Relaxed point defects in SrBi2Ta2O9 (Cmc21)

Each is one defect in a periodic cell, named by the atoms that it adds and removes. Nearby atoms may have rearranged, and its site needn't be the most stable one. Unless it was free, the lattice is the bulk crystal's, which may come from another functional.

One Sr vacancy (Bi36O162Sr17Ta36, charge -2), relaxed in r2SCAN:
251
Lattice="12.5642 8.3288 0 12.5642 -8.3288 0 0 0 -16.6749" pbc="T T T"
Bi 7.535 -1.215 -16.303
Bi 17.595 -1.215 -16.303
Bi 5.003 1.573 -16.276
Bi 20.127 1.574 -16.276
Bi 7.551 4.352 -16.303
Bi 17.577 4.353 -16.303
O 10.452 -2.689 -15.536
O 14.675 -2.689 -15.535
O 2.169 0.032 -15.467
O 22.961 0.033 -15.468
O 10.443 2.855 -15.527
O 14.686 2.855 -15.527
O 10.872 0.059 -15.402
O 14.257 0.059 -15.402
O 10.869 5.596 -15.403
O 14.261 5.596 -15.403
O 10.841 -5.455 -15.342
O 14.288 -5.456 -15.342
O 6.289 -2.679 -15.112
O 18.84 -2.68 -15.112
O 6.265 0.092 -15.103
O 18.864 0.091 -15.103
O 6.293 2.87 -15.102
O 18.836 2.871 -15.102
O 12.564 -1.639 -14.082
O 8.616 -1.001 -14.117
O 16.513 -1.002 -14.117
O 3.931 1.785 -14.105
O 21.198 1.786 -14.106
O 12.564 3.909 -14.084
O 16.514 4.55 -14.107
O 8.615 4.55 -14.108
O 12.564 -7.179 -13.958
Ta 10.508 -6.926 -14.048
Ta 14.622 -6.925 -14.048
Sr 12.565 -4.17 -13.985
Ta 10.465 -1.391 -14.031
Ta 14.664 -1.39 -14.031
Sr 12.565 1.395 -13.989
Ta 10.469 4.189 -14.023
Ta 14.66 4.189 -14.023
Sr 12.565 6.973 -14.011
Bi 7.553 -4.357 -13.526
Bi 17.577 -4.357 -13.526
Bi 5.024 -1.566 -13.521
Bi 20.105 -1.566 -13.522
Bi 7.536 1.21 -13.527
Bi 17.593 1.21 -13.528
O 14.679 2.695 -12.75
O 10.442 -2.858 -12.745
O 14.687 -2.858 -12.745
O 2.126 -0.074 -12.727
O 23.002 -0.074 -12.727
O 10.449 2.696 -12.75
O 10.852 -5.607 -12.601
O 14.277 -5.607 -12.601
O 10.867 -0.059 -12.629
O 14.262 -0.059 -12.629
O 10.873 5.5 -12.626
O 14.256 5.499 -12.626
O 6.3 -2.871 -12.331
O 18.829 -2.871 -12.331
O 6.268 -0.094 -12.328
O 18.861 -0.094 -12.328
O 6.293 2.68 -12.33
O 18.836 2.679 -12.33
O 8.609 -4.546 -11.32
O 16.52 -4.546 -11.321
O 12.565 -3.917 -11.304
O 3.948 -1.784 -11.332
O 21.181 -1.784 -11.332
O 8.615 1.002 -11.337
O 16.514 1.001 -11.337
O 12.564 1.631 -11.313
O 12.564 7.183 -11.304
Sr 12.565 -6.949 -11.226
Ta 10.463 -4.188 -11.24
Ta 14.666 -4.187 -11.24
Ta 2.099 -1.389 -11.247
Sr 12.564 -1.399 -11.218
Ta 23.03 -1.389 -11.246
Ta 10.466 1.374 -11.245
Ta 14.663 1.374 -11.245
Sr 12.564 4.156 -11.214
Bi 7.536 -1.215 -10.743
Bi 17.593 -1.214 -10.743
Bi 5.024 1.564 -10.745
Bi 20.105 1.564 -10.745
Bi 7.534 4.342 -10.748
Bi 17.595 4.341 -10.748
O 10.452 -2.696 -9.967
O 14.678 -2.696 -9.968
O 2.116 0.075 -9.959
O 23.013 0.075 -9.959
O 10.451 2.852 -9.971
O 14.678 2.852 -9.971
O 10.87 -5.496 -9.835
O 14.26 -5.496 -9.836
O 10.87 0.054 -9.848
O 14.259 0.054 -9.848
O 10.869 5.604 -9.847
O 14.26 5.604 -9.847
O 18.832 -2.685 -9.55
O 6.265 0.091 -9.552
O 18.864 0.091 -9.552
O 6.297 -2.685 -9.55
O 6.295 2.866 -9.55
O 18.834 2.866 -9.55
O 8.616 -1.004 -8.558
O 16.513 -1.004 -8.558
O 3.946 1.771 -8.555
O 21.183 1.771 -8.555
O 8.614 4.544 -8.558
O 16.515 4.543 -8.558
O 12.565 -7.19 -8.527
Ta 10.468 -6.929 -8.454
Ta 14.661 -6.929 -8.454
O 12.564 -1.632 -8.531
Ta 10.465 -1.379 -8.458
Ta 14.663 -1.379 -8.458
O 12.564 3.915 -8.533
Ta 10.466 4.181 -8.458
Ta 14.663 4.182 -8.458
Sr 12.565 -4.15 -8.434
Sr 12.564 1.397 -8.436
Sr 12.565 6.945 -8.435
Bi 7.54 -4.347 -7.958
Bi 17.589 -4.348 -7.958
Bi 5.023 -1.571 -7.956
Bi 20.105 -1.571 -7.957
Bi 7.526 1.211 -7.952
Bi 17.602 1.211 -7.953
O 10.449 -2.857 -7.19
O 14.68 -2.858 -7.19
O 2.116 -0.085 -7.192
O 23.013 -0.085 -7.191
O 10.45 2.691 -7.194
O 14.679 2.691 -7.194
O 10.87 -5.607 -7.066
O 14.259 -5.608 -7.065
O 10.87 -0.056 -7.067
O 14.259 -0.057 -7.067
O 10.868 5.494 -7.067
O 14.261 5.494 -7.067
O 6.299 -2.877 -6.771
O 18.831 -2.876 -6.771
O 6.263 -0.104 -6.769
O 18.866 -0.104 -6.77
O 6.286 2.677 -6.764
O 18.843 2.677 -6.764
O 8.619 -4.548 -5.777
O 16.51 -4.548 -5.777
O 12.564 -3.91 -5.759
O 3.945 -1.784 -5.782
O 21.184 -1.783 -5.781
O 8.614 1.004 -5.778
O 16.515 1.004 -5.778
O 12.565 1.632 -5.754
O 12.565 7.181 -5.757
Sr 12.565 -6.953 -5.653
Ta 10.471 -4.182 -5.667
Ta 14.658 -4.182 -5.666
Ta 2.099 -1.388 -5.663
Ta 23.03 -1.388 -5.663
Ta 10.465 1.375 -5.673
Ta 14.664 1.375 -5.674
Sr 12.564 4.156 -5.655
Sr 12.564 -1.393 -5.649
Bi 7.527 -1.213 -5.171
Bi 17.602 -1.213 -5.171
Bi 4.992 1.565 -5.152
Bi 20.135 1.566 -5.153
Bi 7.526 4.333 -5.17
Bi 17.603 4.333 -5.169
O 10.447 -2.693 -4.41
O 14.681 -2.693 -4.41
O 2.126 0.085 -4.421
O 23.005 0.085 -4.421
O 10.448 2.856 -4.416
O 14.681 2.856 -4.416
O 10.874 -5.496 -4.294
O 14.256 -5.495 -4.294
O 10.868 0.054 -4.287
O 14.262 0.054 -4.287
O 10.874 5.607 -4.284
O 14.256 5.607 -4.284
O 6.294 -2.68 -3.987
O 18.835 -2.681 -3.988
O 6.257 0.1 -3.987
O 18.871 0.099 -3.987
O 6.278 2.868 -3.978
O 18.851 2.868 -3.978
O 12.566 -7.193 -3.06
O 12.564 -1.635 -2.973
O 8.616 -0.999 -2.995
O 16.513 -1.001 -2.995
O 3.914 1.78 -3.009
O 21.215 1.778 -3.007
O 12.564 3.902 -2.984
O 8.616 4.541 -2.999
O 16.514 4.54 -2.998
Sr 12.565 -4.161 -2.858
Ta 10.464 -1.388 -2.882
Ta 14.665 -1.387 -2.882
Sr 12.564 1.392 -2.879
Ta 10.471 4.182 -2.89
Ta 14.658 4.183 -2.89
Sr 12.564 6.959 -2.854
Ta 10.516 -6.926 -2.849
Ta 14.612 -6.926 -2.849
Bi 7.572 -4.354 -2.374
Bi 17.558 -4.354 -2.376
Bi 4.998 -1.578 -2.378
Bi 20.129 -1.578 -2.379
Bi 7.519 1.209 -2.399
Bi 17.61 1.21 -2.399
O 2.149 -0.13 -1.672
O 22.984 -0.131 -1.672
O 10.445 -2.846 -1.619
O 14.683 -2.846 -1.619
O 10.446 2.685 -1.637
O 14.683 2.685 -1.637
O 10.855 -5.57 -1.54
O 14.275 -5.57 -1.54
O 10.874 -0.051 -1.508
O 14.255 -0.051 -1.507
O 10.872 5.477 -1.51
O 14.257 5.476 -1.51
O 6.296 -2.877 -1.202
O 18.834 -2.877 -1.203
O 6.258 -0.105 -1.207
O 18.871 -0.105 -1.208
O 6.28 2.674 -1.205
O 18.848 2.674 -1.205
O 8.641 -4.57 -0.22
O 16.488 -4.568 -0.218
O 12.563 -3.874 -0.191
O 3.91 -1.807 -0.238
O 21.219 -1.806 -0.238
O 8.617 0.999 -0.216
O 16.513 0.999 -0.216
O 12.565 1.638 -0.19
O 12.566 7.097 -0.192
Ta 10.518 -4.231 -0.107
Ta 14.613 -4.23 -0.107
Ta 2.049 -1.355 -0.117
Sr 12.564 -1.393 -0.094
Ta 23.079 -1.355 -0.117
Ta 10.465 1.377 -0.12
Ta 14.664 1.378 -0.12
Sr 12.565 4.17 -0.093
